Relaxed structures from a DFT study of the Ga vacancy at the Ga core of the 30° Shockley partial in GaAs (F-43m)

They can include metastable forms and reference structures, such as a clean host or a free molecule. Learned potentials proposed many of the starting structures, and made any amorphous part.

The defect in the perfect supercell (As288Ga287, charge +1, net moment 2 μB), relaxed in r2SCAN:
575
Lattice="20.8284 -19.6372 0 20.8284 19.6372 0 0 0 16.0337" pbc="T T T"
As 20.828 -17.183 0
Ga 23.143 -16.364 0
As 16.201 -13.912 0
As 23.145 -13.909 0
Ga 18.516 -13.094 0
Ga 25.46 -13.09 0
As 11.572 -10.639 0
As 18.516 -10.637 0
As 25.462 -10.635 -0.001
Ga 13.886 -9.821 0
Ga 20.831 -9.818 0.001
As 13.886 -7.364 0
As 20.832 -7.362 0
Ga 9.255 -6.548 0
Ga 16.201 -6.546 0
Ga 23.149 -6.545 0
As 9.256 -4.091 0
As 16.2 -4.089 0
As 23.145 -4.09 0
Ga 4.626 -3.273 0
Ga 11.57 -3.273 0
Ga 18.515 -3.271 0
As 4.628 -0.818 0
As 11.57 -0.816 0
As 18.514 -0.814 0
As 25.459 -0.82 -0.001
As 39.341 -0.821 0
Ga -0.002 -0.002 -0.001
Ga 6.941 0.001 0
Ga 13.884 0.002 -0.001
Ga 20.829 0.002 0
As 34.715 2.449 -0.001
As 6.943 2.457 0
As 13.884 2.46 -0.001
As 20.827 2.458 0
As 27.771 2.451 0
Ga 9.256 3.276 -0.001
Ga 16.197 3.279 -0.001
Ga 23.142 3.274 0
Ga 30.086 3.264 0
Ga 37.029 3.267 0
As 9.259 5.733 0
As 23.141 5.729 0
As 30.086 5.722 0
Ga 25.455 6.545 0
Ga 32.4 6.54 0.001
Ga 18.511 6.553 0
As 25.455 9 0
Ga 20.822 9.821 0
Ga 27.769 9.816 0
As 27.769 12.271 0
Ga 23.137 13.092 -0.001
As 23.14 15.547 -0.001
Ga 33.578 -6.561 1.94
Ga 19.672 -16.365 2.004
As 19.673 -13.909 2.004
As 26.615 -13.909 2.004
Ga 15.044 -13.095 2.005
Ga 21.988 -13.091 2.005
As 15.044 -10.638 2.004
As 21.989 -10.635 2.004
As 28.933 -10.634 2.003
Ga 17.359 -9.819 2.005
Ga 24.305 -9.817 2.004
As 10.414 -7.365 2.004
As 17.36 -7.363 2.004
As 24.312 -7.363 2
As 31.251 -7.357 1.994
Ga 12.728 -6.547 2.005
Ga 19.675 -6.544 2.005
Ga 26.633 -6.546 1.997
As 5.784 -4.092 2.004
As 12.728 -4.09 2.004
As 19.673 -4.088 2.004
As 26.621 -4.092 2.002
As 33.553 -4.098 1.994
Ga 8.098 -3.274 2.004
Ga 15.042 -3.272 2.004
Ga 21.988 -3.272 2.004
Ga 28.938 -3.282 1.997
Ga 35.865 -3.285 1.994
As 1.155 -0.818 2.004
As 8.099 -0.818 2.004
As 15.042 -0.815 2.004
As 21.986 -0.816 2.004
As 28.932 -0.825 2.002
As 35.871 -0.824 2.003
Ga 3.469 0 2.004
Ga 10.412 0.001 2.004
Ga 17.356 0.004 2.004
Ga 24.302 -0.001 2.003
Ga 31.249 -0.022 1.998
Ga 38.183 -0.003 2.003
As 31.247 2.441 1.999
As 3.471 2.454 2.004
As 10.413 2.458 2.004
As 17.355 2.461 2.003
As 24.299 2.454 2.004
As 38.187 2.453 2.004
Ga 5.784 3.273 2.004
Ga 12.726 3.277 2.003
Ga 19.67 3.277 2.004
Ga 26.614 3.27 2.004
Ga 33.558 3.265 2.004
As 12.725 5.734 2.002
As 19.668 5.732 2.003
As 26.613 5.726 2.004
As 33.558 5.723 2.003
Ga 8.1 6.549 2.004
Ga 21.983 6.548 2.005
Ga 28.928 6.54 2.005
Ga 15.033 6.561 1.994
As 15.032 9.023 1.99
As 21.982 9.002 2.003
As 28.928 8.997 2.004
Ga 10.419 9.827 1.995
Ga 17.347 9.826 2
Ga 24.296 9.819 2.004
Ga 31.242 9.815 2.005
As 17.336 12.278 1.992
As 24.295 12.273 2.003
Ga 19.655 13.095 1.995
Ga 26.61 13.09 2.004
As 19.666 15.548 2.001
Ga 21.981 16.364 2.003
As 20.828 -17.182 4.008
Ga 23.142 -16.364 4.009
As 16.202 -13.91 4.008
As 23.143 -13.909 4.008
Ga 18.516 -13.091 4.009
Ga 25.457 -13.091 4.008
As 11.573 -10.639 4.008
As 18.517 -10.635 4.008
As 25.46 -10.637 4.008
Ga 13.887 -9.82 4.009
Ga 20.832 -9.817 4.009
Ga 27.775 -9.82 4.006
As 13.887 -7.364 4.008
As 20.835 -7.362 4.007
As 27.778 -7.365 4.006
Ga 9.254 -6.548 4.009
Ga 16.202 -6.545 4.009
Ga 23.152 -6.545 4.006
Ga 30.094 -6.549 4.001
As 9.256 -4.092 4.008
As 16.201 -4.088 4.008
As 23.147 -4.09 4.007
As 30.09 -4.094 4.006
As 37.025 -4.09 4.005
Ga 4.625 -3.274 4.008
Ga 11.57 -3.273 4.008
Ga 18.515 -3.27 4.009
Ga 25.462 -3.275 4.007
Ga 32.404 -3.283 4.001
As 4.627 -0.819 4.008
As 11.57 -0.817 4.008
As 18.513 -0.813 4.009
As 25.46 -0.82 4.007
As 32.404 -0.825 4.007
As 39.341 -0.819 4.008
Ga -0.002 -0.001 4.008
Ga 6.94 0 4.008
Ga 13.883 0.002 4.008
Ga 20.829 0.002 4.009
Ga 27.775 -0.006 4.007
Ga 34.717 -0.006 4.006
As 6.942 2.455 4.008
As 13.883 2.459 4.007
As 20.827 2.458 4.008
As 27.773 2.45 4.007
As 34.716 2.451 4.008
Ga 9.255 3.275 4.008
Ga 16.195 3.281 4.005
Ga 23.142 3.274 4.009
Ga 30.088 3.261 4.006
Ga 37.029 3.271 4.008
As 9.256 5.729 4.008
As 16.193 5.741 4.003
As 23.14 5.729 4.009
As 30.088 5.72 4.006
Ga 25.455 6.545 4.009
Ga 32.401 6.541 4.008
Ga 11.569 6.551 4.008
Ga 18.509 6.551 4.007
As 11.569 9.004 4.005
As 18.508 9.006 4.006
As 25.454 9 4.009
Ga 13.882 9.825 4.003
Ga 20.823 9.823 4.007
Ga 27.769 9.815 4.009
As 13.883 12.277 3.994
As 20.816 12.276 4.004
As 27.768 12.271 4.009
Ga 16.193 13.092 4.003
Ga 23.134 13.093 4.006
As 23.139 15.547 4.007
Ga 18.509 16.363 4.007
Ga 19.671 -16.365 6.013
As 19.672 -13.909 6.013
As 26.614 -13.909 6.013
Ga 15.045 -13.093 6.013
Ga 21.987 -13.091 6.013
As 15.045 -10.636 6.013
As 21.988 -10.636 6.012
As 28.93 -10.636 6.012
Ga 17.36 -9.818 6.013
Ga 24.303 -9.819 6.013
As 10.414 -7.366 6.012
As 17.362 -7.362 6.012
As 24.305 -7.364 6.012
As 31.243 -7.363 6.011
Ga 12.728 -6.547 6.012
Ga 19.678 -6.543 6.013
Ga 26.621 -6.547 6.012
Ga 33.555 -6.545 6.012
As 5.783 -4.092 6.012
As 12.728 -4.09 6.012
As 19.674 -4.088 6.012
As 26.618 -4.093 6.012
As 33.557 -4.092 6.012
Ga 8.097 -3.274 6.012
Ga 15.042 -3.271 6.012
Ga 21.99 -3.272 6.013
Ga 28.933 -3.278 6.012
Ga 35.872 -3.278 6.013
As 1.156 -0.818 6.012
As 8.098 -0.819 6.012
As 15.041 -0.814 6.012
As 21.987 -0.817 6.012
As 28.932 -0.822 6.012
As 35.872 -0.821 6.013
Ga 3.469 0 6.013
Ga 10.412 0.001 6.012
Ga 17.354 0.006 6.012
Ga 24.303 -0.001 6.013
Ga 31.246 -0.008 6.012
Ga 38.184 -0.002 6.013
As 31.246 2.449 6.013
As 3.471 2.455 6.012
As 10.412 2.456 6.012
As 17.352 2.466 6.012
As 24.301 2.454 6.012
As 38.186 2.454 6.013
Ga 5.784 3.273 6.013
Ga 12.725 3.276 6.012
Ga 19.669 3.277 6.013
Ga 26.616 3.269 6.013
Ga 33.56 3.268 6.013
As 12.725 5.731 6.012
As 19.666 5.733 6.012
As 26.615 5.724 6.012
As 33.559 5.725 6.013
Ga 8.1 6.547 6.013
Ga 21.982 6.549 6.013
Ga 28.93 6.537 6.013
Ga 15.037 6.551 6.012
As 15.038 9.007 6.012
As 21.98 9.004 6.012
As 28.929 8.994 6.012
Ga 10.417 9.819 6.012
Ga 17.351 9.823 6.013
Ga 24.295 9.819 6.013
Ga 31.242 9.814 6.013
As 17.351 12.277 6.013
As 24.29 12.274 6.012
Ga 19.665 13.095 6.013
Ga 26.608 13.09 6.013
As 19.668 15.549 6.012
Ga 21.982 16.365 6.013
As 20.828 -17.182 8.017
Ga 23.142 -16.364 8.017
As 16.202 -13.91 8.017
As 23.144 -13.909 8.017
Ga 18.516 -13.091 8.017
Ga 25.458 -13.091 8.017
As 11.573 -10.639 8.017
As 18.517 -10.635 8.017
As 25.46 -10.637 8.017
Ga 13.887 -9.82 8.017
Ga 20.832 -9.817 8.017
Ga 27.775 -9.819 8.018
As 13.887 -7.364 8.016
As 20.835 -7.362 8.018
As 27.778 -7.365 8.017
Ga 9.254 -6.548 8.016
Ga 16.202 -6.545 8.016
Ga 23.152 -6.545 8.018
Ga 30.093 -6.549 8.023
As 9.256 -4.092 8.016
As 16.201 -4.088 8.016
As 23.147 -4.09 8.017
As 30.089 -4.094 8.018
As 37.025 -4.09 8.02
Ga 4.625 -3.273 8.017
Ga 11.57 -3.273 8.017
Ga 18.515 -3.27 8.016
Ga 25.462 -3.275 8.018
Ga 32.404 -3.282 8.024
As 4.627 -0.819 8.017
As 11.57 -0.817 8.017
As 18.514 -0.812 8.016
As 25.46 -0.82 8.017
As 32.403 -0.825 8.018
As 39.341 -0.818 8.017
Ga -0.002 0 8.017
Ga 6.941 0 8.017
Ga 13.883 0.002 8.017
Ga 20.829 0.002 8.016
Ga 27.775 -0.006 8.018
Ga 34.717 -0.006 8.019
As 6.942 2.455 8.017
As 13.883 2.459 8.017
As 20.828 2.458 8.016
As 27.773 2.451 8.017
As 34.716 2.452 8.017
Ga 9.255 3.275 8.017
Ga 16.194 3.281 8.019
Ga 23.143 3.274 8.016
Ga 30.089 3.261 8.019
Ga 37.03 3.271 8.017
As 9.256 5.729 8.017
As 16.193 5.741 8.021
As 23.141 5.729 8.016
As 30.088 5.72 8.019
Ga 25.456 6.544 8.016
Ga 32.401 6.541 8.017
Ga 11.569 6.551 8.017
Ga 18.509 6.551 8.019
As 11.569 9.005 8.02
As 18.508 9.006 8.019
As 25.455 9 8.016
Ga 13.882 9.825 8.022
Ga 20.823 9.822 8.019
Ga 27.77 9.815 8.016
As 13.882 12.277 8.029
As 20.816 12.276 8.021
As 27.768 12.271 8.015
Ga 16.192 13.092 8.022
Ga 23.134 13.094 8.02
As 23.139 15.547 8.017
Ga 18.509 16.363 8.018
Ga 19.672 -16.365 10.021
As 19.674 -13.909 10.021
As 26.615 -13.909 10.021
Ga 15.044 -13.095 10.021
Ga 21.988 -13.091 10.021
As 15.044 -10.638 10.021
As 21.989 -10.635 10.021
As 28.933 -10.634 10.022
Ga 10.414 -9.822 10.021
Ga 17.359 -9.819 10.021
Ga 24.305 -9.817 10.021
Ga 31.247 -9.81 10.03
As 10.414 -7.365 10.02
As 17.36 -7.362 10.021
As 24.312 -7.363 10.024
As 31.249 -7.356 10.029
Ga 12.728 -6.547 10.021
Ga 19.675 -6.544 10.021
Ga 26.632 -6.546 10.027
As 5.784 -4.092 10.021
As 12.728 -4.09 10.021
As 19.673 -4.088 10.02
As 26.62 -4.092 10.023
As 33.552 -4.098 10.031
Ga 8.098 -3.274 10.021
Ga 15.042 -3.272 10.021
Ga 21.988 -3.272 10.021
Ga 28.938 -3.282 10.028
Ga 35.865 -3.285 10.031
As 1.155 -0.818 10.021
As 8.099 -0.818 10.021
As 15.042 -0.815 10.021
As 21.987 -0.816 10.02
As 28.932 -0.824 10.023
As 35.871 -0.824 10.022
Ga 3.469 0 10.021
Ga 10.412 0.001 10.021
Ga 17.356 0.004 10.021
Ga 24.302 -0.001 10.022
Ga 31.249 -0.022 10.028
Ga 38.183 -0.003 10.022
As 31.247 2.441 10.026
As 3.471 2.455 10.021
As 10.413 2.458 10.021
As 17.355 2.461 10.021
As 24.3 2.455 10.02
As 38.187 2.454 10.021
Ga 5.785 3.274 10.021
Ga 12.726 3.277 10.022
Ga 19.67 3.277 10.021
Ga 26.615 3.27 10.021
Ga 33.558 3.265 10.021
As 12.725 5.734 10.023
As 19.669 5.732 10.021
As 26.614 5.726 10.021
As 33.559 5.724 10.022
Ga 8.1 6.549 10.021
Ga 21.984 6.548 10.021
Ga 28.928 6.54 10.021
Ga 15.033 6.561 10.03
As 15.032 9.022 10.033
As 21.982 9.002 10.021
As 28.928 8.997 10.021
Ga 17.346 9.827 10.026
Ga 24.297 9.819 10.021
As 17.334 12.278 10.034
As 24.295 12.273 10.021
Ga 19.654 13.095 10.03
Ga 26.61 13.09 10.021
As 19.666 15.548 10.023
Ga 21.981 16.365 10.022
Ga 33.575 -6.56 10.083
As 20.829 -17.183 12.025
Ga 23.144 -16.364 12.025
As 16.201 -13.912 12.025
As 23.145 -13.908 12.025
Ga 18.516 -13.093 12.025
Ga 25.461 -13.09 12.026
As 11.572 -10.639 12.025
As 18.516 -10.636 12.025
As 25.462 -10.635 12.026
Ga 13.886 -9.821 12.025
Ga 20.831 -9.818 12.025
Ga 27.779 -9.815 12.028
As 13.886 -7.364 12.025
As 20.832 -7.362 12.025
As 27.794 -7.363 12.034
Ga 9.255 -6.548 12.025
Ga 16.201 -6.545 12.025
Ga 23.149 -6.545 12.025
As 9.256 -4.091 12.025
As 16.2 -4.089 12.025
As 23.146 -4.09 12.025
As 30.1 -4.099 12.027
As 37.02 -4.096 12.036
Ga 4.626 -3.273 12.025
Ga 11.57 -3.273 12.025
Ga 18.515 -3.27 12.025
Ga 25.462 -3.276 12.027
As 4.628 -0.818 12.025
As 11.571 -0.816 12.025
As 18.514 -0.814 12.025
As 25.459 -0.82 12.025
As 32.408 -0.844 12.036
As 39.341 -0.821 12.025
Ga -0.002 -0.001 12.025
Ga 6.941 0 12.025
Ga 13.884 0.002 12.025
Ga 20.829 0.002 12.025
Ga 27.775 -0.006 12.027
Ga 34.713 -0.013 12.028
As 34.715 2.449 12.026
As 6.943 2.457 12.025
As 13.884 2.46 12.025
As 20.828 2.458 12.025
As 27.772 2.451 12.025
Ga 9.256 3.276 12.025
Ga 16.197 3.279 12.026
Ga 23.143 3.274 12.025
Ga 30.087 3.264 12.025
Ga 37.029 3.267 12.025
As 9.259 5.732 12.025
As 16.197 5.737 12.027
As 23.141 5.729 12.025
As 30.087 5.722 12.025
Ga 25.456 6.545 12.025
Ga 32.4 6.54 12.025
Ga 11.57 6.557 12.027
Ga 18.511 6.553 12.025
As 11.575 9.012 12.033
As 18.508 9.007 12.027
As 25.455 9 12.025
Ga 20.822 9.821 12.025
Ga 27.769 9.816 12.025
Ga 13.872 9.885 12.042
As 20.822 12.275 12.027
As 27.769 12.272 12.025
Ga 16.128 13.081 12.044
Ga 23.137 13.092 12.025
As 23.14 15.547 12.025
Ga 18.503 16.36 12.028
Ga 30.135 -6.561 12.075
Ga 32.435 -3.324 12.084
As 13.799 12.334 12.168
Ga 19.669 -16.371 14.03
As 19.671 -13.913 14.029
As 26.621 -13.901 14.029
Ga 15.044 -13.095 14.03
Ga 21.987 -13.093 14.03
As 15.044 -10.638 14.029
As 21.987 -10.637 14.03
As 28.945 -10.617 14.029
Ga 17.359 -9.82 14.03
Ga 24.304 -9.819 14.03
Ga 31.263 -9.75 14.029
As 10.414 -7.365 14.029
As 17.359 -7.363 14.029
As 24.306 -7.364 14.029
As 31.418 -7.301 14.026
Ga 12.728 -6.547 14.029
Ga 19.674 -6.544 14.03
Ga 26.625 -6.548 14.03
As 33.556 -4.298 14.031
As 5.784 -4.092 14.029
As 12.728 -4.09 14.029
As 19.672 -4.088 14.029
As 26.621 -4.093 14.029
Ga 8.098 -3.274 14.029
Ga 15.042 -3.272 14.029
Ga 21.988 -3.272 14.029
Ga 28.942 -3.286 14.029
Ga 35.801 -3.32 14.03
As 1.157 -0.817 14.029
As 8.099 -0.818 14.029
As 15.042 -0.815 14.029
As 21.986 -0.817 14.029
As 28.932 -0.826 14.029
As 35.86 -0.841 14.029
Ga 3.472 0.001 14.029
Ga 10.413 0.001 14.029
Ga 17.356 0.004 14.029
Ga 24.302 -0.001 14.029
Ga 31.248 -0.016 14.03
Ga 38.177 -0.018 14.029
As 31.245 2.447 14.03
As 38.181 2.445 14.029
As 3.474 2.458 14.029
As 10.414 2.458 14.029
As 17.355 2.461 14.029
As 24.3 2.454 14.029
Ga 5.789 3.277 14.029
Ga 12.726 3.277 14.029
Ga 19.67 3.277 14.029
Ga 26.614 3.27 14.03
Ga 33.558 3.265 14.03
As 12.727 5.735 14.029
As 19.669 5.732 14.029
As 26.613 5.726 14.029
As 33.558 5.724 14.029
Ga 21.983 6.548 14.029
Ga 28.928 6.54 14.03
Ga 8.111 6.558 14.029
Ga 15.037 6.56 14.03
As 15.031 9.015 14.029
As 21.982 9.003 14.029
As 28.928 8.997 14.029
Ga 17.343 9.831 14.029
Ga 24.296 9.819 14.029
Ga 31.242 9.815 14.03
As 17.343 12.284 14.03
As 24.296 12.274 14.029
Ga 19.657 13.093 14.029
Ga 26.61 13.09 14.029
As 19.668 15.547 14.029
Ga 21.982 16.365 14.029
As 13.8 12.338 15.886
Ga 27.78 -9.814 16.03
As 27.797 -7.362 16.023
Ga 30.139 -6.561 15.982
As 30.1 -4.099 16.031
As 37.021 -4.096 16.023
Ga 25.462 -3.276 16.031
Ga 32.435 -3.323 15.977
As 32.408 -0.843 16.023
Ga 27.775 -0.006 16.031
Ga 34.713 -0.013 16.03
As 16.197 5.737 16.031
Ga 11.57 6.557 16.031
As 11.576 9.013 16.025
As 18.508 9.007 16.031
Ga 13.872 9.889 16.016
As 20.821 12.276 16.031
Ga 16.129 13.08 16.018
Ga 18.503 16.36 16.031
